Relaxed structures from a DFT study of an O vacancy near the interface of Al2O3 on cation-terminated In0.5Ga0.5As(001)

They can include metastable forms and reference structures, such as a clean host or a free molecule. Learned potentials proposed many of the starting structures, and made any amorphous part.

A periodic cell (Al58As48Ga28H2In28O97), relaxed in r2SCAN:
261
Lattice="11.849 0 0 0 11.7451 0 0.4268 0.5867 31.418" pbc="T T T"
In 6.578 5.684 0.021
In 0.498 0.095 0.121
Ga 9.079 3.1 0.092
O 7.99 10.587 0.088
Ga 2.743 3.322 0.299
In 0.071 5.983 0.26
Ga 9.264 9.137 0.352
In 6.209 11.706 0.495
Ga 2.959 9.138 0.86
As 4.449 4.757 1.522
As 7.727 7.486 1.638
As 7.683 1.757 1.658
As 10.272 4.594 1.708
As 1.744 1.672 1.829
As 1.637 7.404 1.841
As 10.565 10.671 1.791
As 4.486 10.559 2.035
In 5.98 3.242 3.067
Ga 9.084 0.275 3.167
In 0.074 3.134 3.189
Ga 3.182 6.057 3.228
Ga 8.935 6.074 3.218
In 6.127 8.864 3.22
In 0.099 9.066 3.26
Ga 3.08 0.321 3.391
As 1.741 4.597 4.638
As 7.694 10.485 4.599
As 10.339 1.734 4.724
As 4.524 1.774 4.717
As 7.59 4.603 4.672
As 10.358 7.534 4.672
As 4.435 7.566 4.729
As 1.732 10.494 4.744
In 6.104 0.2 6.111
In 0.154 6.091 6.122
Ga 9.015 9.04 6.122
In 0.103 0.24 6.162
Ga 3.091 3.184 6.161
Ga 8.976 3.184 6.168
In 6.046 6.092 6.173
Ga 3.093 9.053 6.199
As 1.719 1.714 7.62
As 7.639 1.693 7.635
As 4.436 4.641 7.642
As 10.371 4.649 7.608
As 1.712 7.578 7.63
As 7.641 7.598 7.615
As 4.472 10.531 7.623
As 10.356 10.503 7.619
Ga 3.087 0.249 9.079
Ga 9.008 0.23 9.094
In 6.04 3.171 9.101
In 11.956 3.175 9.094
Ga 3.076 6.114 9.087
Ga 9.018 6.131 9.067
In 11.944 9.04 9.094
In 6.039 9.05 9.106
As 7.648 4.677 10.541
As 1.69 10.535 10.536
As 4.432 1.717 10.567
As 10.37 1.696 10.573
As 1.688 4.682 10.554
As 4.445 7.555 10.567
As 10.367 7.561 10.579
As 7.641 10.517 10.571
In 6.074 0.284 12.028
Ga 3.054 3.214 11.988
Ga 9.013 3.215 12.002
Ga 3.029 9.028 11.962
Ga 8.986 9.023 12.023
In 11.964 0.234 12.068
In 6.072 6.124 12.067
In 11.966 6.121 12.088
As 4.413 10.494 13.357
As 1.675 1.811 13.479
As 7.649 1.806 13.487
As 4.431 4.644 13.483
As 10.375 4.628 13.548
As 1.687 7.639 13.547
As 10.333 10.473 13.493
As 7.671 7.576 13.573
Ga 3.092 12.012 14.743
Ga 9.008 0.283 14.881
Ga 3.072 6.117 14.927
In 6.004 9.128 14.894
In 5.986 3.188 15.009
In 11.947 3.205 15.106
Ga 9.034 6.061 15.062
In 11.825 8.987 15.066
As 1.623 10.706 16.204
As 4.503 1.474 16.336
As 7.468 10.771 16.297
As 4.51 7.56 16.382
As 10.378 1.573 16.495
As 7.658 4.543 16.528
As 1.779 4.715 16.483
As 10.389 7.439 16.682
Ga 2.916 9.061 17.407
Ga 8.768 9.124 17.488
Ga 3.076 2.921 17.628
In 6.433 6.448 17.795
In 0.442 0.491 18.017
Ga 8.889 2.822 17.998
O 1.537 8.017 18.149
In 6.089 0.407 18.279
In 0.508 6.199 18.3
O 7.389 8.175 18.384
O 1.627 2.138 18.588
O 7.854 1.51 18.925
O 4.338 3.352 18.946
H 9.665 3.7 19.015
O 2.829 10.038 19.085
O 8.76 10.186 19.109
O 3.37 6.043 19.513
O 4.342 0.723 19.605
Al 1.368 9.005 19.582
Al 7.235 9.317 19.747
O 5.741 10.272 19.665
O 0.736 4.643 19.765
Al 4.582 4.861 19.787
O 6.074 5.852 19.791
O 11.519 9.361 19.826
O 11.676 11.787 19.951
Al 1.165 2.975 20.072
Al 10.205 10.664 20.117
Al 4.053 10.809 20.144
O 11.807 6.982 20.468
Al 4.389 2.27 20.578
Al 8.028 1.502 20.745
O 11.482 2.525 20.829
O 6.29 2.234 20.896
O 2.279 8.344 20.949
Al 3.112 6.837 20.998
O 9.592 0.513 21.108
O 2.611 2.955 21.095
Al 0.476 5.536 21.248
O 7.214 8.233 21.186
Al 11.027 8.363 21.331
O 4.765 4.052 21.379
Al 6.213 6.74 21.357
O 9.612 9.558 21.397
O 8.586 3.123 21.501
Al 11.447 0.863 21.623
O 3.209 10.644 21.8
Al 10.314 3.312 21.949
Al 6.725 3.717 21.907
O 7.362 11.956 21.92
O 2.138 5.686 21.997
O 4.566 6.957 21.986
O 4.322 1.225 22.177
O 10.981 4.936 22.24
O 1.266 0.95 22.392
Al 3.085 4.105 22.442
O 6.943 5.465 22.358
O 9.919 7.416 22.473
Al 8.516 8.576 22.481
O 0.354 9.075 22.522
Al 2.171 9.274 22.467
Al 6.002 1.114 22.613
Al 8.999 11.525 22.802
Al 2.891 12.131 22.823
O 10.882 11.467 23.022
O 11.029 2.358 23.266
O 6.535 2.725 23.358
Al 10.296 6.054 23.497
O 1.624 3.774 23.625
O 2.89 8.123 23.636
O 4.168 4.781 23.707
O 8.57 9.989 23.652
Al 1.056 2.087 23.796
Al 3.819 6.587 23.808
O 7.62 7.713 23.82
Al 11.819 10.248 23.814
O 8.858 1.196 23.947
Al 7.283 6.014 24.044
O 1.803 10.358 24.069
O 8.961 5.199 24.241
O 6.192 0.485 24.382
O 2.815 1.307 24.366
O 11.756 6.38 24.473
Al 7.352 1.805 24.596
Al 1.196 5.131 24.749
O 5.292 6.843 24.735
Al 10.329 1.717 24.906
Al 2.409 9.005 25.098
Al 8.187 8.966 25.076
O 12.107 1.481 25.243
O 11.032 9.584 25.24
Al 5.044 4.675 25.253
O 6.806 4.819 25.257
O 2.637 5.975 25.275
O 6.369 9.569 25.387
O 9.478 7.585 25.557
Al 8.544 4.174 25.721
Al 11.406 7.801 25.721
O 10.25 3.393 25.808
Al 3.71 1.483 25.891
Al 5.402 8.191 25.893
Al 6.101 11.251 25.864
O 4.638 3.048 25.974
O 7.845 2.55 26.058
O 1.253 8.341 26.221
O 3.734 8.783 26.219
O 9.766 0.536 26.271
O 1.035 4.345 26.339
O 4.595 11.83 26.549
O 8.603 9.73 26.669
Al 10.292 10.542 26.695
Al 0.756 1.08 26.847
O 4.532 5.381 26.914
O 2.411 1.509 27.137
Al 11.418 3.717 27.121
Al 2.61 5.147 27.054
Al 9.362 6.694 27.072
O 11.129 6.651 27.116
O 6.58 7.491 27.076
O 12.094 11.207 27.074
O 6.975 12.074 27.22
O 8.728 5.078 27.266
Al 8.479 1.322 27.369
Al 2.608 8.119 27.6
Al 4.859 3.684 27.745
O 11.591 2.118 27.899
O 1.891 6.495 28.031
Al 7.595 8.88 27.982
Al 5.604 6.349 28.131
O 3.104 3.837 28.225
O 10.831 9.46 28.222
O 4.166 7.561 28.404
O 5.992 9.737 28.367
Al 5.427 12.113 28.365
O 4.922 2.11 28.476
O 8.76 2.697 28.534
O 6.265 4.64 28.484
Al 12.07 6.306 28.524
O 8.855 7.499 28.491
Al 12.233 10.418 28.616
Al 8.006 4.248 28.732
O 11.738 4.568 28.726
O 1.979 9.544 28.691
Al 3.097 1.97 28.774
O 9.295 12.087 28.805
Al 10.643 1.385 29.25
O 3.715 11.924 29.162
Al 5.197 8.583 29.406
O 8.368 9.57 29.43
Al 9.944 8.541 29.482
O 6.192 7.141 29.742
O 11.822 11.776 29.727
Al 3.037 10.489 29.778
Al 8.106 11.229 29.767
O 6.53 12.036 29.842
O 11.453 7.255 29.872
O 1.748 2.171 29.952
Al 0.642 3.543 30
O 8.34 4.759 30.445
O 10.917 2.68 30.563
H 4.119 3.32 30.636
O 4.201 9.389 30.575
O 1.511 4.719 31.042
O 2.172 10.764 31.281

A periodic cell (Al58As48Ga28H2In28O97), relaxed in r2SCAN:
261
Lattice="11.849 0 0 0 11.7451 0 0.4268 0.5867 31.418" pbc="T T T"
In 6.519 5.585 0.034
In 0.465 0.107 0.069
Ga 9.144 3.167 0.122
O 7.946 10.489 0.123
Ga 2.702 3.252 0.244
In 11.057 7.114 0.444
In 6.22 0.013 0.481
Ga 9.1 9.169 0.827
Ga 2.91 9.155 0.887
As 4.406 4.702 1.526
As 10.359 4.77 1.609
As 7.702 1.802 1.657
As 7.559 7.436 1.733
As 1.706 1.642 1.842
As 1.567 7.41 1.789
As 10.581 10.754 1.895
As 4.456 10.622 2.001
In 0.092 3.245 3.097
In 5.961 3.242 3.084
Ga 9.071 0.371 3.227
Ga 8.929 6.016 3.224
Ga 3.136 6.091 3.189
In 6.036 8.958 3.274
In 0.172 9.085 3.315
Ga 3.045 0.335 3.404
As 1.733 4.634 4.636
As 7.681 10.534 4.613
As 4.496 1.788 4.729
As 10.36 1.855 4.707
As 7.553 4.615 4.697
As 4.382 7.586 4.736
As 10.329 7.563 4.651
As 1.726 10.545 4.811
In 6.08 0.231 6.131
In 0.127 6.126 6.106
Ga 9.004 9.064 6.118
In 11.924 0.318 6.162
Ga 3.075 3.217 6.162
Ga 8.961 3.223 6.185
In 6.018 6.131 6.175
Ga 3.069 9.072 6.234
As 7.628 1.721 7.644
As 1.707 1.756 7.634
As 4.42 4.672 7.648
As 10.359 4.687 7.617
As 1.684 7.592 7.645
As 7.626 7.627 7.616
As 10.342 10.545 7.607
As 4.459 10.553 7.643
Ga 3.071 0.278 9.086
Ga 8.994 0.254 9.097
In 6.027 3.202 9.104
In 11.942 3.211 9.104
Ga 3.058 6.135 9.096
Ga 9.004 6.163 9.071
In 6.03 9.074 9.117
In 11.925 9.077 9.089
As 7.639 4.702 10.546
As 1.677 10.558 10.54
As 4.423 1.744 10.571
As 10.359 1.72 10.576
As 1.676 4.706 10.568
As 4.433 7.576 10.571
As 10.354 7.594 10.581
As 7.633 10.54 10.578
In 6.064 0.307 12.03
Ga 3.044 3.234 11.994
Ga 9.003 3.236 12.004
Ga 3.018 9.048 11.963
Ga 8.975 9.046 12.031
In 11.951 0.256 12.07
In 6.061 6.146 12.07
In 11.952 6.15 12.09
As 4.406 10.511 13.357
As 1.667 1.826 13.482
As 7.643 1.823 13.49
As 10.368 4.647 13.549
As 4.424 4.662 13.487
As 10.325 10.492 13.5
As 7.663 7.594 13.578
As 1.679 7.659 13.552
Ga 3.084 0.279 14.743
Ga 9.002 0.302 14.886
Ga 3.065 6.133 14.929
In 5.996 9.145 14.895
In 5.979 3.203 15.007
In 11.942 3.223 15.104
Ga 9.026 6.074 15.063
In 11.817 9.003 15.068
As 1.618 10.716 16.208
As 4.503 1.482 16.331
As 7.469 10.778 16.303
As 4.504 7.574 16.383
As 10.376 1.59 16.497
As 7.652 4.553 16.528
As 1.777 4.725 16.485
As 10.386 7.448 16.683
Ga 2.906 9.068 17.407
Ga 8.767 9.128 17.495
Ga 3.077 2.926 17.621
In 6.426 6.457 17.791
In 0.437 0.499 18.018
Ga 8.887 2.835 17.998
O 1.534 8.017 18.154
In 6.092 0.41 18.273
In 0.499 6.203 18.299
O 7.389 8.177 18.39
O 1.629 2.144 18.582
O 7.86 1.513 18.923
O 4.344 3.346 18.942
H 9.656 3.717 19.019
O 2.824 10.04 19.089
O 8.762 10.183 19.121
O 3.381 6.035 19.508
O 4.346 0.717 19.599
Al 1.368 9.003 19.587
O 5.74 10.265 19.671
O 0.743 4.649 19.768
Al 4.594 4.854 19.781
O 6.084 5.847 19.79
Al 7.235 9.316 19.754
O 11.517 9.357 19.835
O 11.681 11.784 19.954
Al 1.169 2.979 20.065
Al 10.211 10.663 20.122
Al 4.057 10.803 20.141
O 11.81 6.982 20.477
Al 4.39 2.264 20.569
Al 8.038 1.495 20.74
O 11.486 2.526 20.816
O 6.295 2.22 20.896
O 2.289 8.336 20.948
Al 3.12 6.829 20.991
O 9.601 0.513 21.11
O 2.615 2.95 21.089
O 7.219 8.228 21.194
Al 0.481 5.536 21.255
Al 11.03 8.362 21.337
O 4.774 4.043 21.373
Al 6.22 6.732 21.355
O 9.615 9.566 21.415
O 8.589 3.119 21.497
Al 11.449 0.869 21.626
O 3.222 10.633 21.801
Al 10.319 3.311 21.939
Al 6.729 3.707 21.903
O 7.37 11.941 21.911
O 2.149 5.682 21.998
O 4.572 6.947 21.985
O 4.325 1.22 22.169
O 10.983 4.934 22.246
O 1.274 0.938 22.386
Al 3.09 4.094 22.436
O 6.949 5.456 22.356
O 9.921 7.413 22.476
Al 8.517 8.57 22.489
O 0.367 9.069 22.52
Al 2.186 9.263 22.467
Al 6.008 1.107 22.592
Al 9.005 11.507 22.795
Al 2.899 12.121 22.818
O 10.887 11.461 23.028
O 11.036 2.336 23.242
O 6.545 2.712 23.355
Al 10.301 6.056 23.508
O 1.628 3.765 23.621
O 2.9 8.112 23.642
O 4.17 4.763 23.701
O 8.567 9.981 23.665
Al 1.07 2.076 23.788
Al 3.815 6.566 23.795
O 7.616 7.7 23.831
Al 11.838 10.245 23.806
O 8.86 1.184 23.94
Al 7.284 5.996 24.042
O 1.821 10.35 24.067
O 8.966 5.187 24.247
O 6.188 0.466 24.362
O 2.823 1.303 24.357
O 11.777 6.365 24.47
Al 7.35 1.78 24.59
O 5.291 6.807 24.728
Al 1.207 5.109 24.758
Al 10.341 1.696 24.886
Al 2.426 9.002 25.102
Al 8.19 8.953 25.082
O 12.116 1.478 25.232
O 11.052 9.569 25.224
Al 5.041 4.677 25.255
O 6.811 4.795 25.254
O 2.649 5.949 25.285
O 6.369 9.553 25.4
O 9.519 7.559 25.505
Al 8.541 4.122 25.697
Al 11.442 7.787 25.717
O 10.254 3.364 25.781
Al 6.081 11.239 25.84
Al 3.715 1.477 25.884
Al 5.4 8.162 25.875
O 4.644 3.043 25.972
O 7.837 2.508 26.069
O 1.273 8.33 26.224
O 3.749 8.772 26.224
O 9.767 0.506 26.252
O 1.035 4.324 26.349
O 4.586 11.812 26.537
O 8.619 9.693 26.685
Al 10.318 10.535 26.654
Al 0.766 1.097 26.844
O 4.538 5.374 26.929
Al 9.392 6.6 26.966
O 12.128 11.216 27.039
O 2.425 1.508 27.131
Al 11.406 3.701 27.123
Al 2.611 5.129 27.074
O 11.152 6.62 27.112
O 6.556 7.479 27.066
O 8.766 4.999 27.247
O 6.961 12.035 27.202
Al 8.476 1.255 27.36
Al 2.617 8.111 27.615
Al 4.875 3.67 27.74
O 11.561 2.097 27.883
O 1.894 6.487 28.048
Al 7.62 8.812 27.992
Al 5.613 6.332 28.133
O 10.878 9.461 28.126
O 3.125 3.819 28.235
O 8.813 7.427 28.34
O 4.182 7.577 28.419
Al 5.457 12.119 28.377
O 4.948 2.097 28.472
O 8.839 2.632 28.539
O 6.303 4.608 28.46
O 6.136 9.694 28.521
Al 12.08 6.266 28.562
Al 0.4 10.45 28.587
Al 8.041 4.191 28.727
O 11.733 4.538 28.736
O 1.981 9.549 28.688
Al 3.113 1.949 28.774
O 9.253 12.006 28.795
Al 10.544 1.416 29.226
Al 9.982 8.415 29.199
O 3.759 11.895 29.155
Al 5.215 8.548 29.468
O 8.554 9.431 29.525
O 11.303 7.313 29.748
O 11.739 11.751 29.718
O 6.203 7.089 29.75
Al 3.051 10.477 29.785
Al 8.119 11.098 29.789
O 6.583 12.009 29.841
O 1.722 2.086 29.895
Al 0.659 3.513 30.025
O 8.352 4.734 30.429
O 10.906 2.662 30.573
O 4.196 9.377 30.602
H 4.168 3.159 30.708
O 1.552 4.575 31.064
O 2.15 10.776 31.258

A periodic cell (Al58As48Ga28H2In28O97), relaxed in r2SCAN:
261
Lattice="11.849 0 0 0 11.7451 0 0.4268 0.5867 31.418" pbc="T T T"
In 0.418 0.063 0.06
In 6.499 5.466 0.119
Ga 9.121 3.11 0.18
O 7.464 10.36 0.203
Ga 2.663 3.203 0.289
In 6.024 0.11 0.411
In 11.085 7.079 0.589
Ga 8.868 9.153 0.661
Ga 2.928 9.17 0.905
As 7.645 1.75 1.643
As 4.391 4.609 1.572
As 10.39 4.663 1.632
As 7.57 7.334 1.728
As 10.466 10.639 1.749
As 1.688 7.337 1.769
As 1.67 1.568 1.853
As 4.428 10.637 2.042
In 0.072 3.157 3.135
In 5.948 3.163 3.121
Ga 9.046 0.297 3.162
Ga 8.95 5.921 3.219
Ga 3.191 6.076 3.221
In 6.043 8.919 3.211
In 0.133 9.005 3.187
Ga 2.99 0.277 3.441
As 1.742 4.589 4.621
As 10.331 7.51 4.617
As 7.675 10.478 4.586
As 10.329 1.755 4.7
As 7.546 4.556 4.705
As 4.46 1.728 4.752
As 4.427 7.565 4.752
As 1.648 10.459 4.777
In 6.071 0.169 6.112
In 0.128 6.078 6.077
Ga 9.004 9.014 6.087
In 11.9 0.247 6.163
Ga 3.06 3.184 6.166
Ga 8.952 3.151 6.173
In 6.035 6.09 6.182
Ga 3.041 9.023 6.203
As 1.69 1.704 7.621
As 7.612 1.663 7.638
As 4.417 4.636 7.645
As 10.354 4.637 7.592
As 1.675 7.542 7.632
As 7.64 7.586 7.612
As 4.435 10.504 7.621
As 10.323 10.485 7.611
Ga 3.063 0.237 9.068
Ga 8.981 0.205 9.089
In 6.021 3.159 9.088
In 11.933 3.167 9.083
Ga 3.053 6.096 9.085
Ga 9.012 6.116 9.056
In 6.019 9.031 9.088
In 11.921 9.027 9.076
As 7.635 4.662 10.531
As 1.671 10.518 10.527
As 4.414 1.705 10.559
As 10.348 1.682 10.563
As 1.668 4.665 10.554
As 4.427 7.541 10.561
As 10.353 7.551 10.577
As 7.616 10.495 10.569
Ga 3.016 9.018 11.948
In 11.948 0.224 12.049
In 6.058 0.275 12.014
Ga 3.04 3.201 11.977
Ga 8.999 3.202 11.988
In 6.06 6.112 12.05
Ga 8.969 9.009 12.013
In 11.954 6.114 12.077
As 4.4 10.485 13.348
As 1.663 1.797 13.468
As 7.636 1.794 13.479
As 4.42 4.635 13.473
As 10.363 4.619 13.537
As 1.678 7.629 13.541
As 10.318 10.464 13.482
As 7.658 7.562 13.567
Ga 3.08 12.001 14.729
Ga 9 0.277 14.868
Ga 3.066 6.11 14.913
In 5.995 9.12 14.876
In 5.976 3.179 14.989
Ga 9.024 6.049 15.045
In 11.814 8.98 15.045
In 11.94 3.198 15.084
As 1.61 10.698 16.193
As 4.492 1.47 16.323
As 7.462 10.759 16.288
As 4.502 7.556 16.372
As 10.37 1.573 16.483
As 7.646 4.535 16.516
As 1.772 4.706 16.469
As 10.38 7.434 16.669
Ga 2.908 9.059 17.39
Ga 8.763 9.117 17.482
Ga 3.073 2.92 17.612
In 6.43 6.449 17.773
In 0.44 0.498 17.994
Ga 8.887 2.832 17.976
O 1.541 8.007 18.149
In 6.091 0.41 18.249
In 0.492 6.198 18.266
O 7.389 8.168 18.388
O 1.629 2.138 18.588
O 7.85 1.52 18.913
O 4.337 3.352 18.938
H 9.663 3.7 19.004
O 2.822 10.048 19.071
O 8.755 10.184 19.109
O 3.393 6.05 19.494
O 4.353 0.729 19.6
Al 1.367 9.008 19.567
Al 7.228 9.318 19.737
O 5.733 10.265 19.668
O 0.748 4.658 19.759
Al 4.597 4.863 19.767
O 6.092 5.849 19.785
O 11.517 9.364 19.815
O 11.674 11.79 19.936
Al 1.168 2.988 20.061
Al 10.207 10.663 20.099
Al 4.052 10.814 20.125
O 11.814 6.995 20.475
Al 4.388 2.279 20.559
Al 8.037 1.515 20.723
O 11.486 2.538 20.826
O 6.295 2.241 20.895
O 2.295 8.358 20.935
Al 3.126 6.851 20.968
O 9.597 0.526 21.097
O 2.612 2.97 21.091
Al 0.495 5.551 21.24
O 7.22 8.239 21.191
Al 6.221 6.743 21.34
Al 11.035 8.372 21.324
O 4.778 4.065 21.366
O 9.622 9.565 21.397
O 8.591 3.139 21.489
Al 11.447 0.866 21.591
O 3.212 10.669 21.789
Al 10.319 3.329 21.94
Al 6.732 3.733 21.89
O 7.375 11.978 21.914
O 2.162 5.71 21.99
O 4.576 6.979 21.972
O 4.323 1.254 22.169
O 10.998 4.952 22.238
O 1.254 0.966 22.381
Al 3.093 4.115 22.433
O 6.966 5.482 22.352
Al 2.185 9.294 22.447
O 9.926 7.43 22.494
Al 8.521 8.586 22.468
O 0.37 9.094 22.498
Al 6.011 1.151 22.576
Al 9.004 11.551 22.791
Al 2.886 12.165 22.805
O 10.881 11.485 23.011
O 11.016 2.392 23.274
O 6.554 2.753 23.351
Al 10.33 6.061 23.501
O 1.618 3.801 23.619
O 2.891 8.143 23.629
O 8.559 10.008 23.64
O 4.174 4.804 23.684
Al 1.036 2.113 23.78
Al 3.799 6.597 23.753
O 7.629 7.723 23.846
Al 11.837 10.267 23.779
O 8.863 1.203 23.967
Al 7.355 6.001 24.026
O 1.813 10.382 24.051
O 6.189 0.504 24.337
O 2.798 1.365 24.338
O 8.997 5.201 24.261
O 11.773 6.396 24.496
Al 7.351 1.822 24.59
O 5.253 6.828 24.735
Al 1.2 5.131 24.766
Al 10.326 1.753 24.922
Al 2.41 9.034 25.087
Al 8.236 8.981 25.05
O 12.101 1.531 25.246
O 11.045 9.581 25.192
Al 5.039 4.8 25.252
O 6.824 4.866 25.275
O 2.652 5.967 25.28
O 6.371 9.586 25.477
O 9.504 7.58 25.598
O 10.239 3.411 25.83
Al 8.538 4.163 25.752
Al 11.454 7.816 25.758
Al 6.024 11.299 25.802
Al 3.672 1.587 25.863
Al 5.379 8.176 25.859
O 4.606 3.161 25.966
O 7.82 2.533 26.085
O 1.286 8.368 26.231
O 3.754 8.832 26.193
O 9.763 0.531 26.292
O 1.023 4.378 26.369
O 4.545 11.913 26.496
Al 10.373 10.571 26.628
O 8.649 9.755 26.65
Al 0.751 1.149 26.859
O 4.538 5.492 26.963
O 12.165 11.246 26.994
O 2.4 1.613 27.122
Al 2.61 5.194 27.061
Al 9.448 6.633 27.075
O 6.566 7.523 27.072
Al 11.411 3.725 27.163
O 11.199 6.65 27.171
O 6.895 12.032 27.186
O 8.766 5.053 27.321
Al 8.432 1.213 27.4
Al 2.682 8.202 27.636
Al 4.849 3.773 27.73
Al 7.689 8.753 27.774
O 11.514 2.105 27.9
O 10.94 9.457 28.037
O 1.985 6.565 28.067
O 3.107 3.908 28.236
Al 5.622 6.378 28.186
Al 5.416 0.557 28.35
O 6.31 4.64 28.44
O 8.884 7.609 28.408
O 4.33 7.817 28.412
O 4.907 2.219 28.467
O 8.813 2.601 28.544
Al 0.44 10.477 28.546
Al 12.177 6.282 28.607
O 2.033 9.611 28.674
Al 3.072 2.046 28.776
Al 8.026 4.165 28.766
O 11.76 4.562 28.763
O 9.119 11.931 28.854
O 6.782 9.59 29.006
O 3.745 11.963 29.102
Al 10.461 1.368 29.23
Al 10.192 8.45 29.254
Al 5.407 8.576 29.618
O 11.721 11.748 29.665
O 6.164 6.99 29.833
O 11.449 7.341 29.786
Al 3.108 10.531 29.785
Al 7.945 10.905 29.83
O 6.492 12.072 29.774
O 1.682 2.092 29.882
Al 0.606 3.496 30.067
O 9.264 9.547 30.196
O 8.334 4.683 30.46
O 10.858 2.625 30.569
O 4.319 9.497 30.597
H 4.103 3.11 30.713
O 1.527 4.545 31.095
O 2.179 10.781 31.242
